Relaxed structures from a DFT study of NiSi (Pnma); MnP-type structure, axes b < a < c, in compression along [100]

They can include metastable forms, forms that only their symmetry keeps from distorting, and reference structures, such as a clean host or a free molecule. Many lattices were held, and may come from another functional.

The crystal (NiSi), relaxed in r2SCAN with its compressive strain held at 0.8% and its other strains free:
{"group": "Pnma", "cell": {"a": 5.069, "b": 3.368, "c": 5.556}, "sites": [["Ni", "4c", 0.0083, 0.25, 0.311], ["Si", "4c", 0.1784, 0.25, 0.915]]}

The crystal (NiSi), relaxed in r2SCAN with its compressive strain held at 2% and its other strains free:
{"group": "Pnma", "cell": {"a": 5.007, "b": 3.397, "c": 5.552}, "sites": [["Ni", "4c", 0.0089, 0.25, 0.1893], ["Si", "4c", 0.1779, 0.25, 0.5868]]}

The crystal (NiSi), relaxed in r2SCAN with its compressive strain held at 4% and its other strains free:
{"group": "Pnma", "cell": {"a": 4.905, "b": 3.442, "c": 5.557}, "sites": [["Ni", "4c", 0.0098, 0.25, 0.3098], ["Si", "4c", 0.1774, 0.25, 0.9103]]}

The crystal (NiSi), relaxed in r2SCAN with its compressive strain held at 6% and its other strains free:
{"group": "Pnma", "cell": {"a": 4.803, "b": 3.478, "c": 5.57}, "sites": [["Ni", "4c", 0.0108, 0.25, 0.1911], ["Si", "4c", 0.1769, 0.25, 0.5919]]}

The crystal (NiSi), relaxed in r2SCAN with its compressive strain held at 8% and its other strains free:
{"group": "Pnma", "cell": {"a": 4.701, "b": 3.517, "c": 5.585}, "sites": [["Ni", "4c", 0.012, 0.25, 0.3082], ["Si", "4c", 0.1763, 0.25, 0.9057]]}

The crystal (NiSi), relaxed in r2SCAN with its compressive strain held at 10% and its other strains free:
{"group": "Pnma", "cell": {"a": 4.599, "b": 3.556, "c": 5.614}, "sites": [["Ni", "4c", 0.0134, 0.25, 0.1932], ["Si", "4c", 0.1759, 0.25, 0.5961]]}

The crystal (NiSi), relaxed in r2SCAN with its compressive strain held at 12% and its other strains free:
{"group": "Pnma", "cell": {"a": 4.496, "b": 3.591, "c": 5.662}, "sites": [["Ni", "4c", 0.0147, 0.25, 0.3049], ["Si", "4c", 0.1764, 0.25, 0.9027]]}

The crystal (NiSi), relaxed in r2SCAN with its compressive strain held at 14% and its other strains free:
{"group": "Pnma", "cell": {"a": 4.394, "b": 3.56, "c": 6.072}, "sites": [["Ni", "4c", 0.0098, 0.75, 0.2277], ["Si", "4c", 0.2111, 0.75, 0.5849]]}

The crystal (NiSi), relaxed in r2SCAN with its compressive strain held at 13% and its other strains free:
{"group": "Pnma", "cell": {"a": 4.445, "b": 3.57, "c": 5.98}, "sites": [["Ni", "4c", 0.0107, 0.25, 0.7213], ["Si", "4c", 0.2016, 0.25, 0.0872]]}

The crystal (NiSi), relaxed in r2SCAN with its compressive strain held at 12.75% and its other strains free:
{"group": "Pnma", "cell": {"a": 4.458, "b": 3.597, "c": 5.782}, "sites": [["Ni", "4c", 0.0136, 0.25, 0.2946], ["Si", "4c", 0.1854, 0.25, 0.9056]]}

The crystal (NiSi), relaxed in r2SCAN with its compressive strain held at 12.5% and its other strains free:
{"group": "Pnma", "cell": {"a": 4.471, "b": 3.597, "c": 5.718}, "sites": [["Ni", "4c", 0.0143, 0.25, 0.3], ["Si", "4c", 0.1803, 0.25, 0.9041]]}

The crystal (NiSi), relaxed in PBEsol with its compressive strain held at 0.8% and its other strains free:
{"group": "Pnma", "cell": {"a": 5.064, "b": 3.383, "c": 5.507}, "sites": [["Ni", "4c", 0.0098, 0.25, 0.3129], ["Si", "4c", 0.1783, 0.25, 0.9116]]}

The crystal (NiSi), relaxed in PBEsol with its compressive strain held at 2% and its other strains free:
{"group": "Pnma", "cell": {"a": 5.003, "b": 3.414, "c": 5.501}, "sites": [["Ni", "4c", 0.0105, 0.25, 0.1874], ["Si", "4c", 0.1778, 0.25, 0.5905]]}

The crystal (NiSi), relaxed in PBEsol with its compressive strain held at 4% and its other strains free:
{"group": "Pnma", "cell": {"a": 4.9, "b": 3.462, "c": 5.501}, "sites": [["Ni", "4c", 0.0115, 0.25, 0.6879], ["Si", "4c", 0.1768, 0.25, 0.0936]]}

The crystal (NiSi), relaxed in PBEsol with its compressive strain held at 6% and its other strains free:
{"group": "Pnma", "cell": {"a": 4.798, "b": 3.498, "c": 5.513}, "sites": [["Ni", "4c", 0.0126, 0.25, 0.3116], ["Si", "4c", 0.1759, 0.25, 0.9042]]}

The crystal (NiSi), relaxed in PBEsol with its compressive strain held at 8% and its other strains free:
{"group": "Pnma", "cell": {"a": 4.696, "b": 3.54, "c": 5.519}, "sites": [["Ni", "4c", 0.014, 0.25, 0.189], ["Si", "4c", 0.1749, 0.25, 0.5985]]}

The crystal (NiSi), relaxed in PBEsol with its compressive strain held at 10% and its other strains free:
{"group": "Pnma", "cell": {"a": 4.594, "b": 3.58, "c": 5.55}, "sites": [["Ni", "4c", 0.0154, 0.75, 0.8105], ["Si", "4c", 0.1738, 0.75, 0.3996]]}

The crystal (NiSi), relaxed in PBEsol with its compressive strain held at 12% and its other strains free:
{"group": "Pnma", "cell": {"a": 4.492, "b": 3.619, "c": 5.583}, "sites": [["Ni", "4c", 0.0172, 0.25, 0.1903], ["Si", "4c", 0.1731, 0.25, 0.602]]}

The crystal (NiSi), relaxed in PBEsol with its compressive strain held at 14% and its other strains free:
{"group": "Pnma", "cell": {"a": 4.39, "b": 3.652, "c": 5.632}, "sites": [["Ni", "4c", 0.0196, 0.25, 0.1908], ["Si", "4c", 0.1722, 0.25, 0.6025]]}

The crystal (NiSi), relaxed in PBEsol with its compressive strain held at 16% and its other strains free:
{"group": "Pnma", "cell": {"a": 4.288, "b": 3.72, "c": 5.575}, "sites": [["Ni", "4c", 0.0303, 0.25, 0.3223], ["Si", "4c", 0.1595, 0.25, 0.8922]]}

The crystal (NiSi), relaxed in PBEsol with its compressive strain held at 15% and its other strains free:
{"group": "Pnma", "cell": {"a": 4.339, "b": 3.678, "c": 5.625}, "sites": [["Ni", "4c", 0.0237, 0.25, 0.3133], ["Si", "4c", 0.168, 0.25, 0.896]]}

The crystal (NiSi), relaxed in PBEsol with its compressive strain held at 16.25% and its other strains free:
{"group": "Pnma", "cell": {"a": 4.275, "b": 3.752, "c": 5.519}, "sites": [["Ni", "4c", 0.0363, 0.75, 0.8277], ["Si", "4c", 0.1531, 0.75, 0.3901]]}

The crystal (NiSi), relaxed in PBEsol with its compressive strain held at 15.38% and its other strains free:
{"group": "Pnma", "cell": {"a": 4.32, "b": 3.691, "c": 5.606}, "sites": [["Ni", "4c", 0.0257, 0.25, 0.3161], ["Si", "4c", 0.1649, 0.25, 0.8947]]}

The crystal (NiSi), relaxed in RPBE with its compressive strain held at 0.8% and its other strains free:
{"group": "Pnma", "cell": {"a": 5.173, "b": 3.397, "c": 5.658}, "sites": [["Ni", "4c", 0.0083, 0.25, 0.6886], ["Si", "4c", 0.1782, 0.25, 0.0839]]}

The crystal (NiSi), relaxed in RPBE with its compressive strain held at 2% and its other strains free:
{"group": "Pnma", "cell": {"a": 5.11, "b": 3.431, "c": 5.647}, "sites": [["Ni", "4c", 0.0089, 0.25, 0.1887], ["Si", "4c", 0.1776, 0.25, 0.586]]}

The crystal (NiSi), relaxed in RPBE with its compressive strain held at 4% and its other strains free:
{"group": "Pnma", "cell": {"a": 5.006, "b": 3.482, "c": 5.647}, "sites": [["Ni", "4c", 0.0099, 0.25, 0.8105], ["Si", "4c", 0.1769, 0.25, 0.4108]]}

The crystal (NiSi), relaxed in RPBE with its compressive strain held at 6% and its other strains free:
{"group": "Pnma", "cell": {"a": 4.902, "b": 3.523, "c": 5.652}, "sites": [["Ni", "4c", 0.011, 0.25, 0.6899], ["Si", "4c", 0.1761, 0.25, 0.0919]]}

The crystal (NiSi), relaxed in RPBE with its compressive strain held at 8% and its other strains free:
{"group": "Pnma", "cell": {"a": 4.797, "b": 3.563, "c": 5.662}, "sites": [["Ni", "4c", 0.0121, 0.25, 0.1904], ["Si", "4c", 0.1754, 0.25, 0.5943]]}

The crystal (NiSi), relaxed in RPBE with its compressive strain held at 10% and its other strains free:
{"group": "Pnma", "cell": {"a": 4.693, "b": 3.605, "c": 5.691}, "sites": [["Ni", "4c", 0.0134, 0.25, 0.6917], ["Si", "4c", 0.175, 0.25, 0.0966]]}

The crystal (NiSi), relaxed in RPBE with its compressive strain held at 12% and its other strains free:
{"group": "Pnma", "cell": {"a": 4.589, "b": 3.643, "c": 5.729}, "sites": [["Ni", "4c", 0.0151, 0.25, 0.1932], ["Si", "4c", 0.1751, 0.25, 0.5981]]}

The crystal (NiSi), relaxed in RPBE with its compressive strain held at 14% and its other strains free:
{"group": "Pnma", "cell": {"a": 4.485, "b": 3.683, "c": 5.778}, "sites": [["Ni", "4c", 0.0173, 0.25, 0.6948], ["Si", "4c", 0.1755, 0.25, 0.0993]]}

The crystal (NiSi), relaxed in RPBE with its compressive strain held at 15% and its other strains free:
{"group": "Pnma", "cell": {"a": 4.432, "b": 3.704, "c": 5.802}, "sites": [["Ni", "4c", 0.0191, 0.25, 0.1947], ["Si", "4c", 0.1752, 0.25, 0.5997]]}

The crystal (NiSi), relaxed in RPBE with its compressive strain held at 17% and its other strains free:
{"group": "Pnma", "cell": {"a": 4.328, "b": 3.785, "c": 5.716}, "sites": [["Ni", "4c", 0.0328, 0.25, 0.8238], ["Si", "4c", 0.157, 0.25, 0.393]]}

The crystal (NiSi), relaxed in RPBE with its compressive strain held at 16.75% and its other strains free:
{"group": "Pnma", "cell": {"a": 4.341, "b": 3.758, "c": 5.753}, "sites": [["Ni", "4c", 0.0275, 0.25, 0.6822], ["Si", "4c", 0.1633, 0.25, 0.1046]]}

The crystal (NiSi), relaxed in RPBE with its compressive strain held at 16.5% and its other strains free:
{"group": "Pnma", "cell": {"a": 4.354, "b": 3.749, "c": 5.762}, "sites": [["Ni", "4c", 0.026, 0.25, 0.1849], ["Si", "4c", 0.1657, 0.25, 0.6036]]}

The crystal (NiSi), relaxed in RPBE with its compressive strain held at 16% and its other strains free:
{"group": "Pnma", "cell": {"a": 4.38, "b": 3.727, "c": 5.794}, "sites": [["Ni", "4c", 0.0223, 0.25, 0.6904], ["Si", "4c", 0.171, 0.25, 0.1015]]}
